Relaxed structures from a DFT study of F on O's site in amorphous In-Zn oxide (In:Zn = 5:1)

They can include metastable forms and reference structures, such as a clean host or a free molecule. Learned potentials proposed many of the starting structures, and made any amorphous part.

A periodic cell (FIn60O101Zn12, charge +1), relaxed in r2SCAN:
174
Lattice="13.2382 0 0 0 13.2382 0 0 0 13.2382" pbc="T T T"
In 9.255 4.824 0.003
In 10 10.275 0.01
O 7.416 2.016 0.199
In 11.139 1.604 0.293
Zn 7.227 8.265 0.342
In 13.125 12.23 0.262
O 2.023 8.281 0.491
O 12.339 8.447 0.545
Zn 7.891 0.003 0.619
O 5.998 6.762 0.568
In 5.384 1.946 0.7
In 2.325 10.266 0.65
In 5.49 11.062 0.864
O 10.577 6.109 1.01
In 3.991 7.525 0.989
O 10.309 3.333 1.101
O 11.329 11.437 1.075
O 5.912 13.124 1.063
O 1.317 3.431 1.292
In 3.322 4.254 1.44
In 0.648 7.109 1.508
O 9.47 0.681 1.576
O 12.462 0.69 1.648
In 1.404 1.416 1.734
O 2.593 6.097 1.75
Zn 9.655 7.567 1.698
O 4.23 9.602 1.667
O 7.948 4.698 1.792
O 3.655 2.21 1.944
O 0.813 11.007 1.865
O 10.034 9.404 2.095
In 8.409 2.619 2.203
In 12.177 9.768 2.226
O 7.818 7.897 2.266
O 7.161 11.265 2.267
In 11.226 4.559 2.534
O 12.976 5.64 2.618
In 6.588 6.093 2.579
In 10.922 12.788 2.743
O 6.47 1.958 2.845
O 4.883 7.362 3.047
O 4.7 4.673 3.215
In 6.135 13.018 3.246
In 8.257 9.796 3.283
O 1.584 0.321 3.429
O 13.017 8.223 3.435
O 12.531 3.227 3.661
O 12.154 11.354 3.738
In 4.528 2.682 3.845
O 9.752 3.505 3.766
F 10.238 6.228 3.76
In 4.571 9.35 3.794
In 1.082 11.511 3.935
In 0.797 4.617 4.101
O 2.502 9.831 4.076
O 4.904 11.39 4.233
O 10.17 0.578 4.367
O 4.584 0.732 4.517
O 9.535 10.984 4.483
In 4.024 6.182 4.589
O 2.306 3.204 4.721
O 1.957 6.412 4.725
Zn 11.863 7.099 4.701
O 6.711 9.389 4.658
O 6.947 5.887 4.799
In 11.206 2.268 4.895
In 1.258 8.47 4.945
In 8.853 4.916 5.01
O 7.143 13.034 5.118
In 1.425 1.242 5.314
Zn 3.671 12.418 5.383
In 11.316 10.341 5.474
O 12.86 5.669 5.643
O 4.502 8.024 5.638
Zn 6.612 7.706 5.69
O 10.835 8.355 5.717
O 0.179 10.124 5.692
In 9.12 12.62 5.689
O 12.691 1.08 5.809
O 1.821 12.341 5.76
O 5.05 3.064 5.93
O 7.9 3.264 5.939
In 6.26 11.082 5.907
In 5.822 1.099 6.259
Zn 6.376 4.426 6.29
O 9.934 5.485 6.642
O 3.696 5.495 6.702
O 10.925 2.841 6.945
In 3.165 3.44 6.878
In 1.562 6.051 6.925
O 4.942 12.497 6.948
O 2.781 1.429 6.975
O 7.843 7.905 7.104
O 1.581 8.104 7.09
O 8.023 11.306 7.099
O 11.395 11.659 7.18
O 1.097 4.065 7.34
In 11.852 4.731 7.254
In 0.723 11.271 7.335
O 9.52 0.587 7.399
In 9.883 7.443 7.409
In 3.631 8.802 7.431
In 11.732 0.65 7.625
In 8.833 2.613 7.624
O 5.488 9.87 7.556
O 6.903 1.346 8
O 6.532 5.132 8.022
O 11.864 6.779 8.157
O 2.617 10.634 8.22
In 7.569 9.556 8.296
O 0.361 13.099 8.308
In 8.009 12.846 8.633
O 9.773 9.171 8.725
In 2.287 0.607 8.79
In 4.69 5.67 8.764
In 4.622 11.447 8.845
O 4.102 7.618 9.029
In 0.093 7.94 9.037
O 13.111 10.083 8.979
O 3.494 3.941 9.092
In 11.109 10.713 9.128
O 12.246 4.257 9.338
O 1.384 6.216 9.311
O 8.939 3.426 9.542
In 1.221 4.097 9.475
O 9.339 6.554 9.539
O 6.634 11.476 9.499
O 4.183 0.148 9.703
O 11.411 1.155 9.685
Zn 5.775 1.258 9.659
In 7.723 5.285 9.737
O 9.463 11.797 9.762
Zn 11.209 5.915 9.965
O 1.478 2.086 10.059
O 7.355 8.923 10.31
O 5.909 3.012 10.431
In 1.903 10.436 10.38
In 10.927 3.122 10.541
O 5.926 6.204 10.53
O 4.053 10.185 10.508
O 1.691 12.579 10.503
O 7.718 0.599 10.553
In 5.158 8.333 10.749
In 9.627 8.314 10.71
O 1.118 8.525 10.792
In 0.003 0.815 10.866
O 11.696 7.569 10.932
In 9.86 13.237 11.141
In 3.963 3.341 11.171
O 10.962 10.081 11.347
In 7.391 10.842 11.272
In 7.73 2.538 11.404
O 2.153 4.493 11.488
In 2.001 6.753 11.466
O 10.773 4.936 11.713
O 9.769 1.951 11.913
O 7.744 4.669 11.864
In 3.105 13.146 11.936
Zn 12.74 9.199 11.959
O 12.523 2.576 12.059
O 3.909 7.253 12.071
O 11.77 13.136 12.11
O 4.181 1.572 12.236
O 0.82 10.706 12.319
Zn 5.927 5.463 12.364
O 8.665 11.871 12.594
Zn 11.686 6.653 12.689
O 6.284 9.758 12.686
In 0.516 4.033 12.756
O 0.355 6.082 12.782
O 9.016 8.446 12.755
O 1.357 0.49 13.069
O 4.743 4.064 13.116
O 3.674 11.652 13.189

A periodic cell (FIn60O101Zn12, charge +1), relaxed in HSE06:
174
Lattice="13.2382 0 0 0 13.2382 0 0 0 13.2382" pbc="T T T"
O 7.401 2.01 0.182
In 13.116 12.218 0.241
In 11.14 1.624 0.283
Zn 7.208 8.285 0.351
Zn 7.897 0.008 0.618
O 5.98 6.772 0.565
O 2.027 8.306 0.584
O 12.361 8.429 0.568
In 5.377 1.925 0.668
In 2.32 10.278 0.679
In 5.474 11.08 0.905
O 10.555 6.107 1.01
In 3.983 7.531 0.983
O 10.306 3.341 1.106
O 11.336 11.437 1.066
O 5.913 13.126 1.081
O 1.365 3.386 1.261
In 3.348 4.233 1.455
In 0.661 7.084 1.508
O 9.481 0.692 1.565
O 12.454 0.702 1.627
In 1.393 1.395 1.738
O 2.618 6.071 1.691
Zn 9.655 7.594 1.675
O 4.238 9.609 1.686
O 7.92 4.702 1.756
O 0.802 11.023 1.867
O 3.708 2.211 1.957
O 10.027 9.43 2.079
In 8.406 2.639 2.189
In 12.177 9.759 2.221
O 7.82 7.911 2.264
O 7.167 11.288 2.288
In 11.216 4.567 2.541
O 13.008 5.589 2.577
In 6.599 6.115 2.575
In 10.95 12.811 2.722
O 6.513 1.944 2.859
O 4.883 7.357 3.048
O 4.697 4.667 3.239
In 8.256 9.813 3.281
In 6.158 13.019 3.261
O 1.549 0.329 3.437
O 12.993 8.213 3.455
O 12.479 3.258 3.698
O 12.142 11.345 3.723
In 4.609 2.673 3.832
O 9.72 3.518 3.76
F 10.267 6.229 3.766
In 4.563 9.346 3.8
In 1.07 11.509 3.932
In 0.767 4.612 4.129
O 2.494 9.832 4.073
O 4.916 11.377 4.24
O 10.201 0.552 4.367
O 4.611 0.729 4.508
O 9.519 10.955 4.524
In 4.018 6.187 4.58
O 2.256 3.2 4.738
O 1.957 6.415 4.711
O 6.715 9.393 4.653
O 6.971 5.889 4.788
Zn 11.838 7.119 4.756
In 11.172 2.272 4.914
In 1.254 8.471 4.928
In 8.86 4.918 5.032
O 7.149 13.024 5.131
In 1.402 1.239 5.325
Zn 3.675 12.419 5.368
In 11.325 10.355 5.471
O 4.491 8.03 5.631
O 12.87 5.685 5.671
Zn 6.638 7.708 5.675
O 0.186 10.13 5.683
O 1.82 12.339 5.739
In 9.121 12.613 5.685
O 12.679 1.128 5.846
O 10.847 8.39 5.777
O 5.057 3.034 5.933
In 6.263 11.073 5.91
O 7.921 3.292 5.977
In 5.817 1.069 6.27
Zn 6.375 4.408 6.31
O 9.954 5.557 6.614
O 3.708 5.472 6.675
In 3.158 3.425 6.846
O 10.891 2.899 6.923
In 1.589 6.044 6.898
O 4.938 12.48 6.94
O 2.754 1.428 6.979
O 7.842 7.93 7.116
O 1.587 8.086 7.074
O 8.006 11.306 7.115
O 11.383 11.654 7.172
O 1.127 4.084 7.343
In 11.827 4.766 7.262
In 0.754 11.249 7.325
O 9.537 0.591 7.376
In 9.87 7.476 7.436
In 3.639 8.796 7.423
In 11.743 0.61 7.63
In 8.842 2.597 7.638
O 5.484 9.876 7.563
O 6.914 1.315 7.989
O 6.534 5.136 8.037
O 11.85 6.809 8.19
O 2.62 10.606 8.22
In 7.547 9.56 8.315
O 0.381 13.062 8.282
In 8.037 12.838 8.633
In 2.277 0.603 8.792
In 4.689 5.639 8.758
O 9.737 9.186 8.773
In 4.628 11.442 8.844
O 13.101 10.064 8.946
O 4.108 7.585 8.988
In 0.13 7.945 8.992
O 3.503 3.928 9.084
In 11.116 10.698 9.11
O 12.244 4.274 9.327
O 1.383 6.214 9.314
O 8.942 3.437 9.536
In 1.224 4.093 9.454
O 6.64 11.505 9.524
O 9.319 6.573 9.564
O 4.171 0.132 9.676
Zn 5.785 1.229 9.651
O 11.448 1.188 9.665
In 7.719 5.296 9.746
O 9.545 11.859 9.721
O 1.455 2.082 10.035
Zn 11.208 5.934 9.98
O 7.267 8.928 10.314
In 1.913 10.431 10.392
O 7.759 0.616 10.532
O 5.903 2.968 10.45
In 10.935 3.131 10.531
O 5.896 6.171 10.537
O 4.05 10.168 10.487
O 1.681 12.578 10.514
In 5.122 8.298 10.708
In 9.646 8.319 10.735
O 1.113 8.523 10.77
In 13.233 0.838 10.866
O 11.672 7.565 10.983
In 9.86 0.004 11.146
In 3.966 3.328 11.164
In 7.332 10.822 11.296
In 7.74 2.537 11.392
In 1.987 6.733 11.425
O 10.964 10.087 11.354
O 2.155 4.476 11.456
O 10.763 4.922 11.71
O 9.785 1.957 11.9
O 7.754 4.66 11.856
Zn 12.737 9.18 11.964
In 3.078 13.132 11.954
O 12.534 2.593 12.066
O 3.857 7.302 12.058
O 11.774 13.154 12.101
O 4.144 1.558 12.23
O 0.832 10.692 12.326
Zn 5.943 5.44 12.384
O 8.652 11.87 12.562
Zn 11.7 6.621 12.708
O 8.991 8.493 12.741
O 6.285 9.805 12.747
In 0.559 4.022 12.755
O 0.379 6.065 12.771
O 1.353 0.464 13.094
O 4.736 4.042 13.104
In 9.258 4.815 13.235
In 9.993 10.304 13.235
O 3.666 11.645 13.195

A periodic cell (FIn60O101Zn12, charge -1), relaxed in r2SCAN:
174
Lattice="13.2382 0 0 0 13.2382 0 0 0 13.2382" pbc="T T T"
In 11.035 1.696 0.291
O 7.327 2.388 0.298
O 12.042 8.632 0.274
In 13.038 12.223 0.282
Zn 7.163 8.175 0.361
O 5.902 6.671 0.635
In 5.385 1.903 0.715
In 2.282 10.266 0.74
O 12.146 5.414 0.764
In 5.439 11.062 0.811
Zn 7.988 12.726 0.931
O 1.296 3.442 1.143
O 10.118 3.459 1.05
In 3.832 7.498 1.064
O 1.858 8.35 1.066
O 11.242 11.384 1.103
O 5.968 13.091 1.063
In 3.293 4.16 1.423
O 9.383 0.661 1.585
In 0.561 6.831 1.582
O 12.269 0.712 1.677
O 2.493 5.963 1.699
Zn 9.51 7.255 1.685
O 4.236 9.631 1.668
In 1.017 1.564 1.888
O 0.743 11.087 1.854
O 3.712 2.184 1.98
O 10.042 9.124 2.056
In 8.375 2.651 2.157
In 12.187 9.707 2.179
O 7.276 11.248 2.166
O 7.704 7.859 2.271
In 11.513 4.344 2.46
In 6.409 6.103 2.686
O 7.899 4.665 2.808
In 10.802 12.702 2.767
O 6.5 1.901 2.907
O 4.714 7.393 3.071
O 4.634 4.684 3.194
O 12.919 5.72 3.197
In 8.299 9.715 3.228
In 6.15 13.037 3.281
O 1.503 0.341 3.437
F 10.249 6.222 3.386
O 13.066 8.247 3.361
O 12.904 2.966 3.511
O 10.11 3.385 3.744
O 12.136 11.31 3.702
In 4.528 9.382 3.791
In 4.597 2.704 3.862
In 1.046 11.524 3.93
O 2.485 9.892 4.055
O 4.953 11.418 4.189
In 0.924 4.53 4.335
O 9.532 10.968 4.389
O 10.275 0.505 4.45
Zn 11.926 6.939 4.546
O 4.605 0.746 4.568
O 6.705 9.414 4.605
In 8.849 4.787 4.688
In 4.147 6.174 4.741
O 2.448 3.149 4.791
O 2.05 6.393 4.8
In 11.406 2.175 4.851
In 1.313 8.44 4.894
O 6.441 5.995 4.966
O 7.235 13.011 5.12
In 1.558 1.211 5.355
In 11.335 10.255 5.383
Zn 3.74 12.404 5.407
O 10.892 8.255 5.553
O 0.202 10.112 5.643
Zn 6.499 7.798 5.736
O 4.409 8.152 5.682
O 1.893 12.305 5.737
O 12.976 5.606 5.809
In 9.251 12.538 5.798
O 12.831 1.128 5.912
O 7.923 3.298 5.873
In 6.322 11.083 5.883
O 5.136 3.07 5.968
In 5.906 1.096 6.261
Zn 6.446 4.499 6.315
O 9.905 5.537 6.302
O 3.76 5.505 6.807
O 10.932 2.839 6.872
O 5.034 12.473 6.941
O 2.868 1.364 7.035
In 3.293 3.389 6.969
In 1.621 6.03 6.989
O 7.841 7.987 7.021
O 11.144 11.699 6.97
O 1.576 8.122 7.082
O 8.02 11.339 7.143
In 11.721 4.748 7.199
In 9.835 7.439 7.241
O 1.275 3.977 7.339
In 0.834 11.195 7.292
O 9.536 0.634 7.464
In 3.616 8.813 7.53
In 8.844 2.639 7.574
O 5.498 9.871 7.579
In 11.766 0.674 7.66
O 6.92 1.383 8.031
O 6.578 5.141 8.089
O 11.752 6.788 8.064
In 7.554 9.575 8.299
O 2.665 10.661 8.277
O 0.369 12.974 8.256
O 9.735 9.194 8.622
O 12.963 10.053 8.736
In 8.008 12.895 8.706
In 2.272 0.54 8.823
In 4.733 5.658 8.818
In 0.024 7.979 8.903
In 4.754 11.484 8.883
In 11.055 10.774 8.972
O 3.549 3.925 9.132
O 12.248 4.243 9.237
O 1.288 6.204 9.2
O 3.971 7.569 9.158
In 1.194 4.035 9.447
O 9.317 6.556 9.434
O 8.98 3.462 9.496
O 6.768 11.408 9.61
O 4.228 0.16 9.657
O 11.564 1.228 9.681
Zn 5.794 1.305 9.741
O 9.562 11.931 9.715
In 7.729 5.286 9.81
Zn 11.205 5.913 9.845
O 1.503 2.046 10.075
O 7.228 8.772 10.207
O 5.938 3.065 10.51
In 10.929 3.117 10.493
O 4.154 10.217 10.509
In 2.064 10.491 10.457
O 7.681 0.658 10.621
O 5.856 6.166 10.634
In 9.693 8.306 10.563
O 1.156 8.628 10.595
O 1.695 12.599 10.566
O 11.75 7.597 10.749
In 5.163 8.327 10.824
In 0.001 0.916 11.019
In 2.121 6.788 11.142
In 3.931 3.346 11.193
O 10.991 10.096 11.187
In 9.749 13.157 11.302
O 2.095 4.496 11.396
In 7.493 10.546 11.366
In 7.755 2.604 11.507
O 10.857 4.998 11.563
Zn 12.791 9.291 11.75
O 9.758 1.938 11.876
O 7.88 4.749 11.916
O 12.479 2.675 12.101
In 2.969 13.23 12.095
O 4.208 1.546 12.221
O 3.748 7.541 12.159
O 11.71 13.174 12.165
O 0.855 10.706 12.341
Zn 6.02 5.357 12.441
O 8.755 8.717 12.439
O 0.639 6.409 12.541
Zn 11.934 6.798 12.543
O 8.724 11.722 12.613
O 6.161 9.647 12.697
In 0.358 4.314 12.752
O 1.195 0.553 13.136
O 4.692 4.065 13.089
In 9.533 5.27 13.18
In 10.191 10.02 13.197
O 3.599 11.657 13.206

A periodic cell (FIn60O101Zn12, charge -1), relaxed in HSE06:
174
Lattice="13.2382 0 0 0 13.2382 0 0 0 13.2382" pbc="T T T"
In 11.015 1.713 0.271
O 7.316 2.38 0.287
O 12.014 8.653 0.265
In 13.012 12.208 0.26
Zn 7.141 8.172 0.379
O 5.891 6.651 0.648
In 5.382 1.881 0.666
O 12.188 5.39 0.79
In 2.254 10.244 0.763
In 5.406 11.068 0.849
Zn 7.977 12.709 0.931
O 1.338 3.397 1.137
O 10.107 3.464 1.052
In 3.836 7.493 1.055
O 1.857 8.327 1.078
O 11.229 11.382 1.086
O 5.952 13.085 1.078
In 3.321 4.133 1.441
O 9.375 0.655 1.562
O 2.522 5.937 1.645
In 0.597 6.791 1.614
O 12.223 0.723 1.659
Zn 9.504 7.257 1.69
O 4.215 9.624 1.68
O 0.72 11.085 1.847
In 0.918 1.577 1.931
O 3.807 2.194 1.994
O 10.022 9.14 2.042
In 8.367 2.662 2.143
In 12.172 9.698 2.172
O 7.267 11.26 2.182
O 7.699 7.862 2.281
In 11.516 4.345 2.466
In 6.404 6.111 2.707
In 10.801 12.71 2.743
O 7.885 4.67 2.843
O 6.562 1.883 2.943
O 4.707 7.397 3.071
O 4.633 4.682 3.218
O 12.944 5.695 3.218
In 8.291 9.727 3.227
In 6.165 13.039 3.291
O 1.449 0.349 3.449
F 10.277 6.225 3.362
O 13.06 8.239 3.353
O 12.886 2.959 3.513
O 10.119 3.387 3.737
O 12.121 11.299 3.678
In 4.514 9.383 3.796
In 4.675 2.703 3.863
In 1.032 11.52 3.922
O 2.47 9.887 4.036
O 4.962 11.411 4.184
O 10.299 0.486 4.437
In 0.908 4.512 4.386
O 9.523 10.951 4.403
O 4.634 0.749 4.564
Zn 11.924 6.941 4.56
O 6.708 9.424 4.606
In 8.874 4.772 4.694
In 4.143 6.187 4.744
O 2.417 3.133 4.809
O 2.052 6.397 4.802
In 11.386 2.173 4.867
In 1.31 8.441 4.884
O 6.398 6.012 4.98
O 7.243 12.998 5.125
In 1.538 1.197 5.373
In 11.344 10.271 5.372
Zn 3.749 12.407 5.393
O 10.914 8.284 5.57
O 0.21 10.123 5.624
Zn 6.505 7.811 5.737
O 4.396 8.173 5.678
O 1.897 12.297 5.715
O 12.987 5.618 5.835
In 9.258 12.535 5.787
O 7.937 3.344 5.902
In 6.337 11.084 5.881
O 12.82 1.174 5.952
O 5.143 3.042 5.981
In 5.912 1.069 6.272
Zn 6.435 4.507 6.324
O 9.924 5.607 6.257
O 10.905 2.916 6.832
O 3.767 5.485 6.797
O 5.044 12.457 6.925
O 2.832 1.365 7.048
In 3.288 3.374 6.955
In 1.65 6.037 6.993
O 7.85 8.014 7.027
O 11.14 11.692 6.951
O 1.584 8.12 7.066
In 11.698 4.793 7.202
In 9.836 7.48 7.232
O 8.024 11.346 7.151
In 0.861 11.171 7.283
O 9.572 0.658 7.416
O 1.301 4.003 7.35
In 3.622 8.821 7.523
In 8.864 2.64 7.57
O 5.505 9.882 7.581
In 11.784 0.632 7.675
O 6.956 1.353 8.015
O 6.578 5.138 8.107
O 11.73 6.825 8.078
O 0.397 12.935 8.244
In 7.539 9.578 8.316
O 2.671 10.64 8.282
O 9.7 9.218 8.659
O 12.941 10.025 8.686
In 8.065 12.894 8.701
In 2.277 0.532 8.843
In 4.731 5.632 8.815
In 0.042 7.979 8.886
In 4.793 11.479 8.884
In 11.06 10.763 8.952
O 3.556 3.915 9.131
O 3.993 7.55 9.106
O 12.246 4.286 9.229
O 1.292 6.218 9.203
In 1.186 4.037 9.438
O 8.988 3.476 9.48
O 9.308 6.576 9.465
O 4.252 0.145 9.586
O 11.671 1.329 9.634
O 6.833 11.402 9.624
O 9.736 12.109 9.636
Zn 5.816 1.282 9.719
In 7.731 5.299 9.813
Zn 11.205 5.933 9.861
O 1.514 2.048 10.08
O 7.143 8.764 10.205
O 5.921 3.014 10.536
In 10.936 3.135 10.478
O 4.173 10.209 10.495
In 2.096 10.497 10.47
O 7.704 0.653 10.612
O 5.838 6.139 10.629
In 9.724 8.311 10.575
O 1.164 8.646 10.577
O 1.722 12.6 10.59
O 11.758 7.603 10.777
In 5.125 8.287 10.782
In -0.001 0.956 11.033
In 3.909 3.318 11.181
In 2.087 6.787 11.155
O 10.967 10.104 11.177
In 9.716 13.136 11.348
O 2.075 4.489 11.378
In 7.44 10.489 11.397
In 7.757 2.598 11.496
O 10.85 4.993 11.568
Zn 12.783 9.295 11.736
O 9.764 1.937 11.847
O 7.872 4.733 11.904
O 12.477 2.694 12.119
O 3.73 7.534 12.14
O 11.704 13.192 12.147
O 4.159 1.52 12.217
In 2.906 13.223 12.18
O 0.857 10.7 12.344
Zn 6 5.34 12.439
O 8.732 8.739 12.408
O 0.637 6.395 12.557
Zn 11.938 6.791 12.577
O 8.695 11.7 12.593
In 0.39 4.301 12.774
O 6.147 9.662 12.763
O 4.668 4.042 13.065
O 1.143 0.552 13.165
In 9.518 5.262 13.16
In 10.184 10.009 13.189
O 3.567 11.637 13.234
